Relaxed surfaces of ScCd5 (Cmmm)

Miller indices refer to the conventional cell with roughly a = 4.5 Å, b = 12.9 Å, c = 4.5 Å. A slab's termination, or an adsorbate's site, needn't be the most stable one. Unless it was free, the lattice is the bulk crystal's, which may come from another functional.

A (010) slab (10 Cd and 2 Sc atoms), relaxed in RPBE:
12
Lattice="4.5416 0 0 0 4.663 0 0 0 25.8993" pbc="T T F"
Cd 0 0 7.507
Cd 2.271 2.332 7.514
Sc 2.271 0 9.614
Cd 0 2.332 9.784
Cd 2.271 2.332 11.817
Cd 0 0 11.9
Cd 2.271 0 13.999
Cd 0 2.332 14.082
Cd 2.271 2.332 16.116
Sc 0 0 16.285
Cd 2.271 0 18.392
Cd 0 2.332 18.385

A (010) slab with C added as an adsorbate (1 C, 20 Cd and 4 Sc atoms), relaxed in RPBE with the first 16 atoms held:
25
Lattice="4.5416 4.663 0 -4.5416 4.663 0 0 0 25.8993" pbc="T T F"
Cd 0 0 6.257
Cd -2.271 2.332 6.264
Cd 2.271 2.332 6.264
Cd 0 4.663 6.257
Sc -2.271 4.663 8.364
Sc 2.271 4.663 8.364
Cd 0 2.332 8.534
Cd 0 6.995 8.534
Cd 0 0 10.65
Cd -2.271 2.332 10.567
Cd 2.271 2.332 10.567
Cd 0 4.663 10.65
Cd -2.271 4.663 12.749
Cd 2.271 4.663 12.749
Cd 0 2.332 12.832
Cd 0 6.995 12.832
Cd -2.271 2.572 14.816
Cd -2.271 6.585 14.838
Sc 0.596 4.602 15.403
Sc 3.946 4.602 15.403
C 2.271 3.801 16.525
Cd -2.271 4.372 17.305
Cd 0.496 2.288 17.414
Cd -0.496 6.951 17.414
Cd 2.271 5.981 17.739

A (010) slab with C added as an adsorbate (1 C, 20 Cd and 4 Sc atoms), relaxed in RPBE with the first 16 atoms held:
25
Lattice="4.5416 4.663 0 -4.5416 4.663 0 0 0 25.8993" pbc="T T F"
Cd 0 0 6.257
Cd -2.271 2.332 6.264
Cd 2.271 2.332 6.264
Cd 0 4.663 6.257
Sc -2.271 4.663 8.364
Sc 2.271 4.663 8.364
Cd 0 2.332 8.534
Cd 0 6.995 8.534
Cd 0 0 10.65
Cd -2.271 2.332 10.567
Cd 2.271 2.332 10.567
Cd 0 4.663 10.65
Cd -2.271 4.663 12.749
Cd 2.271 4.663 12.749
Cd 0 2.332 12.832
Cd 0 6.995 12.832
Cd -2.271 2.331 14.862
Cd 2.271 2.331 14.863
Sc 0 0 15.031
Sc 0 4.663 15.068
C -4.541 4.662 17.119
Cd 0.001 2.381 17.167
Cd -2.193 4.663 17.202
Cd 2.194 4.664 17.202
Cd 0.001 6.944 17.168

A (010) slab with H added as an adsorbate (20 Cd, 1 H and 4 Sc atoms), relaxed in RPBE with the first 16 atoms held:
25
Lattice="4.5416 4.663 0 -4.5416 4.663 0 0 0 25.8993" pbc="T T F"
Cd 0 0 6.257
Cd -2.271 2.332 6.264
Cd 2.271 2.332 6.264
Cd 0 4.663 6.257
Sc -2.271 4.663 8.364
Sc 2.271 4.663 8.364
Cd 0 2.332 8.534
Cd 0 6.995 8.534
Cd 0 0 10.65
Cd -2.271 2.332 10.567
Cd 2.271 2.332 10.567
Cd 0 4.663 10.65
Cd -2.271 4.663 12.749
Cd 2.271 4.663 12.749
Cd 0 2.332 12.832
Cd 0 6.995 12.832
Cd 2.253 7 14.821
Cd -2.236 6.96 14.88
Sc 0.01 4.653 14.969
Sc 4.495 4.708 15.164
Cd 0.052 2.485 17.04
Cd -2.202 4.575 17.132
Cd 2.122 4.597 17.074
Cd 0.064 6.928 17.12
H -0.462 0.549 17.16

A (010) slab with H added as an adsorbate (20 Cd, 1 H and 4 Sc atoms), relaxed in RPBE with the first 16 atoms held:
25
Lattice="4.5416 4.663 0 -4.5416 4.663 0 0 0 25.8993" pbc="T T F"
Cd 0 0 6.257
Cd -2.271 2.332 6.264
Cd 2.271 2.332 6.264
Cd 0 4.663 6.257
Sc -2.271 4.663 8.364
Sc 2.271 4.663 8.364
Cd 0 2.332 8.534
Cd 0 6.995 8.534
Cd 0 0 10.65
Cd -2.271 2.332 10.567
Cd 2.271 2.332 10.567
Cd 0 4.663 10.65
Cd -2.271 4.663 12.749
Cd 2.271 4.663 12.749
Cd 0 2.332 12.832
Cd 0 6.995 12.832
Cd -2.271 2.332 14.854
Cd 2.271 2.332 14.854
Sc 0 4.663 15.017
Sc 0 0 15.101
Cd 0 2.418 17.089
Cd -2.195 4.663 17.094
Cd 2.195 4.663 17.094
Cd 0 6.908 17.089
H 0 0 17.174

A (010) slab with OH added as an adsorbate (20 Cd, 1 H, 1 O and 4 Sc atoms), relaxed in RPBE with the first 16 atoms held:
26
Lattice="4.5416 4.663 0 -4.5416 4.663 0 0 0 25.8993" pbc="T T F"
Cd 0 0 6.257
Cd -2.271 2.332 6.264
Cd 2.271 2.332 6.264
Cd 0 4.663 6.257
Sc -2.271 4.663 8.364
Sc 2.271 4.663 8.364
Cd 0 2.332 8.534
Cd 0 6.995 8.534
Cd 0 0 10.65
Cd -2.271 2.332 10.567
Cd 2.271 2.332 10.567
Cd 0 4.663 10.65
Cd -2.271 4.663 12.749
Cd 2.271 4.663 12.749
Cd 0 2.332 12.832
Cd 0 6.995 12.832
Cd -2.262 2.328 14.885
Cd 2.275 2.343 14.897
Sc -4.477 4.721 14.973
Sc -0.06 4.619 15.053
Cd 2.347 4.738 17.063
Cd 0.061 7.089 17.067
Cd 0.095 2.538 17.302
Cd -2.125 4.784 17.284
O 1.277 1.338 18.836
H 0.676 0.751 19.324

A (010) slab with OH added as an adsorbate (20 Cd, 1 H, 1 O and 4 Sc atoms), relaxed in RPBE with the first 16 atoms held:
26
Lattice="4.5416 4.663 0 -4.5416 4.663 0 0 0 25.8993" pbc="T T F"
Cd 0 0 6.257
Cd -2.271 2.332 6.264
Cd 2.271 2.332 6.264
Cd 0 4.663 6.257
Sc -2.271 4.663 8.364
Sc 2.271 4.663 8.364
Cd 0 2.332 8.534
Cd 0 6.995 8.534
Cd 0 0 10.65
Cd -2.271 2.332 10.567
Cd 2.271 2.332 10.567
Cd 0 4.663 10.65
Cd -2.271 4.663 12.749
Cd 2.271 4.663 12.749
Cd 0 2.332 12.832
Cd 0 6.995 12.832
Cd -2.269 6.992 14.817
Cd -2.215 2.386 14.912
Sc 0.024 4.674 14.925
Sc 4.491 4.626 15.124
O -0.21 9.054 17.012
Cd -1.956 5.119 17.305
Cd 0.783 2.923 17.456
Cd 0.991 6.09 17.48
H 3.869 4.617 17.831
Cd -1.65 2.764 19.302

A (010) slab with OH added as an adsorbate (20 Cd, 1 H, 1 O and 4 Sc atoms), relaxed in RPBE with the first 16 atoms held:
26
Lattice="4.5416 4.663 0 -4.5416 4.663 0 0 0 25.8993" pbc="T T F"
Cd 0 0 6.257
Cd -2.271 2.332 6.264
Cd 2.271 2.332 6.264
Cd 0 4.663 6.257
Sc -2.271 4.663 8.364
Sc 2.271 4.663 8.364
Cd 0 2.332 8.534
Cd 0 6.995 8.534
Cd 0 0 10.65
Cd -2.271 2.332 10.567
Cd 2.271 2.332 10.567
Cd 0 4.663 10.65
Cd -2.271 4.663 12.749
Cd 2.271 4.663 12.749
Cd 0 2.332 12.832
Cd 0 6.995 12.832
Cd 2.271 6.99 14.81
Cd -2.271 6.992 14.911
Sc 0.015 4.66 15.046
Sc 4.526 4.66 15.046
Cd -2.271 4.335 17.147
Cd 2.271 4.882 17.222
Cd 0.256 2.195 17.314
Cd -0.256 6.858 17.314
O 2.271 2.903 18.569
H 2.271 2.946 19.541

A (010) slab with Cd8 beyond the crystal's formula (13 Cd and 1 Sc atoms), relaxed in r2SCAN:
14
Lattice="4.4401 0 0 0 4.5432 0 0 0 27.5679" pbc="T T F"
Cd 0 0 7.382
Cd 2.22 2.272 7.352
Cd 0 2.272 9.472
Cd 2.22 0 9.598
Cd 0 0 11.652
Cd 2.22 2.272 11.659
Sc 2.22 0 13.784
Cd 0 2.272 13.784
Cd 0 0 15.916
Cd 2.22 2.272 15.909
Cd 2.22 0 17.969
Cd 0 2.272 18.095
Cd 0 0 20.186
Cd 2.22 2.272 20.216

A (010) slab (10 Cd and 2 Sc atoms), relaxed in r2SCAN:
12
Lattice="4.4401 0 0 0 4.5432 0 0 0 25.5729" pbc="T T F"
Cd 0 0 7.547
Cd 2.22 2.272 7.549
Sc 2.22 0 9.574
Cd 0 2.272 9.716
Cd 2.22 2.272 11.693
Cd 0 0 11.797
Cd 2.22 0 13.776
Cd 0 2.272 13.88
Cd 2.22 2.272 15.857
Sc 0 0 15.999
Cd 2.22 0 18.026
Cd 0 2.272 18.024

A (010) slab with Cd10 beyond the crystal's formula (20 Cd and 2 Sc atoms), relaxed in r2SCAN:
22
Lattice="6.3526 0 0 0.1459 6.3509 0 0 0 27.5679" pbc="T T F"
Cd 3.176 0 7.91
Cd 1.49 1.726 9.441
Cd 5.009 4.625 9.441
Cd 4.848 1.634 9.513
Cd 1.65 4.717 9.513
Cd 0 0 11.629
Cd 3.249 3.175 11.629
Cd 3.176 0 11.67
Cd 0.073 3.175 11.713
Cd 1.638 1.574 13.784
Sc 4.8 1.587 13.784
Sc 1.698 4.764 13.784
Cd 4.86 4.777 13.784
Cd 0 0 15.939
Cd 3.176 0 15.898
Cd 0.073 3.175 15.855
Cd 3.249 3.175 15.939
Cd 4.848 1.634 18.055
Cd 1.49 1.726 18.127
Cd 5.009 4.625 18.127
Cd 1.65 4.717 18.055
Cd 3.176 0 19.658

A (010) slab with Cd2 beyond the crystal's formula (22 Cd and 4 Sc atoms), relaxed in r2SCAN:
26
Lattice="6.3526 0 0 0.1459 6.3509 0 0 0 29.7801" pbc="T T F"
Cd 1.629 1.583 7.738
Cd 3.288 3.212 9.588
Cd 6.38 3.222 9.589
Cd 3.368 6.304 9.609
Cd 6.461 6.313 9.588
Sc 4.807 1.592 11.677
Sc 1.693 4.757 11.677
Cd 1.627 1.585 11.761
Cd 4.873 4.765 11.837
Cd 3.165 0.012 13.802
Cd 0.085 3.163 13.783
Cd 0.008 0.009 13.893
Cd 3.24 3.167 13.893
Cd 4.811 1.596 15.887
Cd 1.689 4.754 15.887
Cd 1.613 1.6 15.998
Cd 4.885 4.751 15.978
Cd 3.323 6.35 17.943
Cd 6.423 3.178 18.019
Sc 0.004 0.006 18.103
Sc 3.243 3.171 18.103
Cd 1.67 1.541 20.191
Cd 4.762 1.551 20.192
Cd 1.735 4.802 20.192
Cd 4.828 4.81 20.171
Cd 6.421 3.18 22.042

A (010) slab with Cd4 beyond the crystal's formula (9 Cd and 1 Sc atoms), relaxed in r2SCAN:
10
Lattice="4.4401 0 0 0 4.5432 0 0 0 23.4462" pbc="T T F"
Cd 0 2.272 7.435
Cd 2.22 0 7.537
Cd 0 0 9.612
Cd 2.22 2.272 9.612
Sc 2.22 0 11.723
Cd 0 2.272 11.723
Cd 0 0 13.834
Cd 2.22 2.272 13.834
Cd 2.22 0 15.909
Cd 0 2.272 16.011

A (010) slab with Cd6 beyond the crystal's formula (26 Cd and 4 Sc atoms), relaxed in r2SCAN:
30
Lattice="6.3526 0 0 0.1459 6.3509 0 0 0 29.7801" pbc="T T F"
Cd 1.632 1.583 7.511
Cd 4.878 4.756 7.511
Cd 1.705 4.756 7.581
Cd 3.219 0.028 9.598
Cd 6.319 0.034 9.566
Cd 3.295 3.129 9.57
Cd 6.397 3.133 9.598
Sc 4.811 1.578 11.687
Sc 1.694 4.767 11.725
Cd 1.632 1.59 11.76
Cd 4.871 4.756 11.76
Cd 3.18 0.004 13.787
Cd 6.422 3.172 13.787
Cd 6.35 0.002 13.904
Cd 3.254 3.17 13.887
Cd 4.796 1.593 15.893
Cd 1.7 4.761 15.876
Cd 1.628 1.591 15.993
Cd 4.87 4.76 15.993
Cd 3.179 0.007 18.02
Cd 6.418 3.173 18.02
Sc 3.24 3.185 18.093
Sc 0.149 6.347 18.055
Cd 1.654 1.63 20.182
Cd 4.755 1.635 20.21
Cd 1.731 4.729 20.215
Cd 4.831 4.735 20.182
Cd 6.345 0.007 22.2
Cd 3.172 0.007 22.269
Cd 6.418 3.18 22.269

A (010) slab with Cd4 beyond the crystal's formula (24 Cd and 4 Sc atoms), relaxed in r2SCAN:
28
Lattice="6.3526 0 0 0.1459 6.3509 0 0 0 29.7801" pbc="T T F"
Cd 1.631 1.595 7.631
Cd 1.688 4.765 7.873
Cd 6.226 0.045 9.569
Cd 3.368 3.142 9.575
Cd 6.285 3.187 9.591
Cd 3.45 6.34 9.598
Cd 1.629 1.59 11.672
Sc 4.798 1.592 11.736
Sc 1.696 4.763 11.708
Cd 4.865 4.765 11.86
Cd 3.141 0.024 13.798
Cd 0.107 3.156 13.782
Cd 0.018 0.003 13.884
Cd 3.23 3.173 13.909
Cd 4.82 1.59 15.871
Cd 1.68 4.76 15.897
Cd 1.591 1.608 15.998
Cd 4.909 4.739 15.982
Cd 3.331 6.349 17.921
Sc 3.252 3.171 18.044
Sc 0.002 0.001 18.072
Cd 6.421 3.173 18.108
Cd 1.766 1.576 20.189
Cd 4.682 1.621 20.205
Cd 1.825 4.718 20.211
Cd 4.746 4.774 20.182
Cd 0.155 6.349 21.907
Cd 6.419 3.169 22.149

A (010) slab with N added as an adsorbate (20 Cd, 1 N and 4 Sc atoms), relaxed in RPBE with the first 16 atoms held:
25
Lattice="4.5416 4.663 0 -4.5416 4.663 0 0 0 25.8993" pbc="T T F"
Cd 0 0 6.257
Cd -2.271 2.332 6.264
Cd 2.271 2.332 6.264
Cd 0 4.663 6.257
Sc -2.271 4.663 8.364
Sc 2.271 4.663 8.364
Cd 0 2.332 8.534
Cd 0 6.995 8.534
Cd 0 0 10.65
Cd -2.271 2.332 10.567
Cd 2.271 2.332 10.567
Cd 0 4.663 10.65
Cd -2.271 4.663 12.749
Cd 2.271 4.663 12.749
Cd 0 2.332 12.832
Cd 0 6.995 12.832
Cd -2.271 2.332 14.841
Cd 2.271 2.332 14.841
Sc 0 0 15.084
Sc 0 4.663 15.081
N 0 0 17.067
Cd 0 2.425 17.132
Cd 0 6.901 17.132
Cd -2.162 4.663 17.171
Cd 2.162 4.663 17.171

A (010) slab with N added as an adsorbate (20 Cd, 1 N and 4 Sc atoms), relaxed in RPBE with the first 16 atoms held:
25
Lattice="4.5416 4.663 0 -4.5416 4.663 0 0 0 25.8993" pbc="T T F"
Cd 0 0 6.257
Cd -2.271 2.332 6.264
Cd 2.271 2.332 6.264
Cd 0 4.663 6.257
Sc -2.271 4.663 8.364
Sc 2.271 4.663 8.364
Cd 0 2.332 8.534
Cd 0 6.995 8.534
Cd 0 0 10.65
Cd -2.271 2.332 10.567
Cd 2.271 2.332 10.567
Cd 0 4.663 10.65
Cd -2.271 4.663 12.749
Cd 2.271 4.663 12.749
Cd 0 2.332 12.832
Cd 0 6.995 12.832
Cd -2.009 6.995 15.042
Cd 1.996 6.995 15.048
Sc -0.006 0.297 15.24
N -0.004 2.332 15.218
Sc -0.006 4.366 15.24
Cd -0.014 6.995 17.418
Cd -2.278 4.661 17.479
Cd 2.263 4.665 17.479
Cd -0.002 2.332 17.939

A (010) slab (20 Cd and 4 Sc atoms), relaxed in RPBE with the first 16 atoms held:
24
Lattice="4.5416 4.663 0 -4.5416 4.663 0 0 0 25.8993" pbc="T T F"
Cd 0 0 6.257
Cd -2.271 2.332 6.264
Cd 2.271 2.332 6.264
Cd 0 4.663 6.257
Sc -2.271 4.663 8.364
Sc 2.271 4.663 8.364
Cd 0 2.332 8.534
Cd 0 6.995 8.534
Cd 0 0 10.65
Cd -2.271 2.332 10.567
Cd 2.271 2.332 10.567
Cd 0 4.663 10.65
Cd -2.271 4.663 12.749
Cd 2.271 4.663 12.749
Cd 0 2.332 12.832
Cd 0 6.995 12.832
Cd -2.267 2.332 14.87
Cd 2.268 2.332 14.871
Sc 0 4.665 15.033
Sc 0 9.324 15.033
Cd 0 2.332 17.142
Cd -2.271 4.663 17.132
Cd 2.271 4.663 17.132
Cd 0.001 6.995 17.134

A (010) slab with O added as an adsorbate (20 Cd, 1 O and 4 Sc atoms), relaxed in RPBE with the first 16 atoms held:
25
Lattice="4.5416 4.663 0 -4.5416 4.663 0 0 0 25.8993" pbc="T T F"
Cd 0 0 6.257
Cd -2.271 2.332 6.264
Cd 2.271 2.332 6.264
Cd 0 4.663 6.257
Sc -2.271 4.663 8.364
Sc 2.271 4.663 8.364
Cd 0 2.332 8.534
Cd 0 6.995 8.534
Cd 0 0 10.65
Cd -2.271 2.332 10.567
Cd 2.271 2.332 10.567
Cd 0 4.663 10.65
Cd -2.271 4.663 12.749
Cd 2.271 4.663 12.749
Cd 0 2.332 12.832
Cd 0 6.995 12.832
Cd -2.271 2.332 14.853
Cd 2.271 2.332 14.853
Sc 0 4.663 15.049
Sc 0 0 15.098
O 0 0 17.055
Cd 0 2.483 17.158
Cd -2.101 4.663 17.187
Cd 2.101 4.663 17.187
Cd 0 6.843 17.158

A (010) slab with CO added as an adsorbate (1 C, 20 Cd, 1 O and 4 Sc atoms), relaxed in RPBE with the first 16 atoms held:
26
Lattice="4.5416 4.663 0 -4.5416 4.663 0 0 0 25.8993" pbc="T T F"
Cd 0 0 6.257
Cd -2.271 2.332 6.264
Cd 2.271 2.332 6.264
Cd 0 4.663 6.257
Sc -2.271 4.663 8.364
Sc 2.271 4.663 8.364
Cd 0 2.332 8.534
Cd 0 6.995 8.534
Cd 0 0 10.65
Cd -2.271 2.332 10.567
Cd 2.271 2.332 10.567
Cd 0 4.663 10.65
Cd -2.271 4.663 12.749
Cd 2.271 4.663 12.749
Cd 0 2.332 12.832
Cd 0 6.995 12.832
Cd -2.271 2.332 14.875
Cd 2.271 2.332 14.865
Sc 0 0 15.031
Sc 0 4.663 15.031
Cd 0.003 2.332 17.135
Cd -2.271 4.666 17.136
Cd 2.271 4.66 17.136
Cd -0.003 6.995 17.135
C -2.271 2.332 21.683
O -2.271 2.332 22.823

A (010) slab with CO added as an adsorbate (1 C, 20 Cd, 1 O and 4 Sc atoms), relaxed in RPBE with the first 16 atoms held:
26
Lattice="4.5416 4.663 0 -4.5416 4.663 0 0 0 25.8993" pbc="T T F"
Cd 0 0 6.257
Cd -2.271 2.332 6.264
Cd 2.271 2.332 6.264
Cd 0 4.663 6.257
Sc -2.271 4.663 8.364
Sc 2.271 4.663 8.364
Cd 0 2.332 8.534
Cd 0 6.995 8.534
Cd 0 0 10.65
Cd -2.271 2.332 10.567
Cd 2.271 2.332 10.567
Cd 0 4.663 10.65
Cd -2.271 4.663 12.749
Cd 2.271 4.663 12.749
Cd 0 2.332 12.832
Cd 0 6.995 12.832
Cd -2.271 2.332 14.827
Cd 2.271 2.332 14.827
Sc 0 4.662 14.893
Sc 0 0 15.377
Cd 0 2.501 16.975
Cd -2.067 4.663 17.008
Cd 2.067 4.663 17.008
Cd 0 6.826 16.975
C 0 0.004 17.673
O 0 0.004 18.898
